Relaxed point defects in Ba2ZrNbO6 (R-3m)

Each is one defect in a periodic cell, named by the atoms that it adds and removes. Nearby atoms may have rearranged, and its site needn't be the most stable one. Unless it was free, the lattice is the bulk crystal's, which may come from another functional.

One Zr vacancy (Ba12Nb6O36Zr5), relaxed in r2SCAN:
59
Lattice="8.9686 5.178 0 5.9791 3.452 -9.6834 0 10.3561 0" pbc="T T T"
Zr 8.982 8.584 -9.662
Zr 5.992 13.763 -9.663
Zr 11.875 13.939 -9.662
O 6.094 5.254 -8.539
O 7.331 7.866 -8.54
O 9.018 10.391 -8.48
O 13.407 12.811 -8.539
O 7.478 12.894 -8.523
O 10.409 13.009 -8.474
O 12.015 15.57 -8.472
O 10.403 7.745 -8.447
O 13.425 7.864 -8.421
Ba 8.996 5.197 -8.298
Ba 5.934 10.423 -8.236
Ba 11.923 10.301 -8.146
Nb 5.936 6.921 -7.631
Nb 8.971 12.081 -7.437
Nb 11.955 6.926 -7.08
O 4.736 5.935 -6.196
O 7.418 6.344 -6.199
O 5.724 8.457 -6.201
O 11.878 8.561 -6.153
O 7.548 11.207 -6.166
O 4.429 11.31 -6.176
O 8.864 13.751 -6.162
O 10.545 16.388 -6.212
O 10.436 11.333 -6.147
Ba 9.105 8.581 -5.809
Ba 5.851 13.704 -5.765
Ba 11.907 13.988 -5.783
Zr 5.969 6.903 -4.83
Zr 8.947 12.096 -4.818
Ba 9.088 5.248 -3.869
Ba 2.973 5.033 -3.824
Ba 5.829 10.459 -3.842
O 6.04 5.353 -3.462
O 4.573 7.636 -3.471
O 10.477 7.673 -3.489
O 7.282 7.761 -3.46
O 3.067 10.443 -3.464
O 9.138 10.437 -3.484
O 7.424 12.746 -3.47
O 10.27 13.095 -3.469
O 4.36 2.636 -3.428
Nb 2.956 1.73 -2.561
Nb 8.957 12.074 -2.197
Nb 5.962 6.942 -2.028
Ba 9.018 8.629 -1.495
Ba 2.933 8.696 -1.405
Ba 5.934 3.425 -1.341
O 2.893 3.473 -1.181
O 1.518 6.162 -1.164
O 1.469 11.166 -1.231
O 4.478 11.291 -1.176
O 4.542 6.019 -1.137
O 7.427 6.159 -1.097
O 5.862 8.606 -1.139
O 7.527 11.141 -1.142
O 8.825 13.777 -1.126
